Relaxed crystal structures

CaLu2Co9 (R-3m), relaxed in r2SCAN:
{"group": "R-3m", "cell": {"a": 5.043, "c": 23.363}, "sites": [["Ca", "3a", 0, 0, 0], ["Lu", "6c", 0, 0, 0.1418], ["Co", "3b", 0, 0, 0.5], ["Co", "6c", 0, 0, 0.3323], ["Co", "18h", 0.1675, 0.8325, 0.2506]]}
